Orthorhombic LiRhF4 from first principles

LiRhF4 was modelled from AgRhF4 (Cmmm; itself a constructed crystal) by replacing Ag by Li.

Method
Structure relaxed by r2SCAN+D3(BJ) in our DFT code. Relaxed separately: the hybrid HSE06+D3(BJ) (our DFT code) and rVV10 (our DFT code).

Computing times, on virtual CPUs of a shared Intel Xeon server
Method | k-points | One run
r2SCAN+D3(BJ) (our DFT code) | 7×7×11 | 98 s on 1 CPU
rVV10 (our DFT code) | 7×7×11 | 70 s on 1 CPU
HSE06+D3(BJ) (our DFT code) | 7×7×10 | 2.3 min on 2 CPUs
HSE06+D3(BJ) (VASP) | 4×4×6 | not given
RPA@r2SCAN (VASP) | n/a | not given
PBEsol+DMFT (w2dynamics) | 14×10×10 | not given
One run is the wall time to compute the 6-atom cell from scratch, at fixed geometry with those k-points, plus any analysis of its bands, orbitals and charges, which differs between methods. The RPA's time for a cell covers about twenty starts of its program, on the primitive cell and several k-meshes, which count as one run. DMFT's k-points and times are for primitive cells, which can have fewer atoms, and one run covers its bands and all the iterations of its loop.

HSE06+D3(BJ) (our DFT code): In tests on layered crystals, this functional made a layer's own lattice about 1% too small, and put the layers about 3% too close.

Properties
Property | Method and value
Band gap (eV) | r2SCAN+D3(BJ) gives 1.62, HSE06+D3(BJ) gives 3.64, rVV10 gives 0.96
Formation energy (eV/atom) | r2SCAN+D3(BJ) gives −2.262, HSE06+D3(BJ) gives −2.204, rVV10 gives −2.154
Volume per atom (Å³) | r2SCAN+D3(BJ) gives 10.95, HSE06+D3(BJ) gives 10.96, rVV10 gives 11.42
Bulk modulus (GPa) | rVV10 gives 64
Harmonic-mean hole mass (m_e) | HSE06+D3(BJ) gives 3.77
Shear modulus (GPa) | rVV10 gives 26

In r2SCAN+D3(BJ) the gap is indirect; the valence edge is mainly Rh d and F p; the conduction edge is mainly Rh d and F p. The Bethe-Salpeter method HSE06+BSE in the program VASP has no result, as its attraction between an electron and a hole came out nearly as large as the gap, or larger. Dynamical mean-field theory (PBEsol+DMFT in w2dynamics; U = 4.5 eV and J = 0.67 eV on Rh d; a static U of 12 eV on F p) describes the paramagnet at 600 K. Such results depend on U and J, and a gap is typically 0.6 eV off. The paramagnet is an insulator, whose states are 87% Rh d just below the gap and 83% just above. It has a gap of about 2.6 eV and no large unscreened d moment.

Stability
At 0 K, r2SCAN+D3(BJ) finds no imaginary vibration at the zone centre. The RPA's numerical error is about 5 meV per atom in a crystal with a clear gap and 15 in one without, or at times three times that, so it doesn't resolve smaller differences. In RPA@r2SCAN (VASP), at the r2SCAN+D3(BJ) geometry, this crystal's formation energy from the elements is −2.128 eV/atom.

Structure
The crystal is orthorhombic (Cmmm). Its primitive cell in POSCAR format:
LiRhF4
1.0
3.2142 -3.3521 0
3.2142 3.3521 0
0 0 3.0494
F Rh Li
4 1 1
Direct
0.1949 0.1949 0.5
0.8051 0.8051 0.5
0.6921 0.3079 0
0.3079 0.6921 0
0.5 0.5 0.5
0 0 0

Li has 6 F at 1.97 to 2.06 Å; Rh has 6 F at 1.96 to 2.00 Å.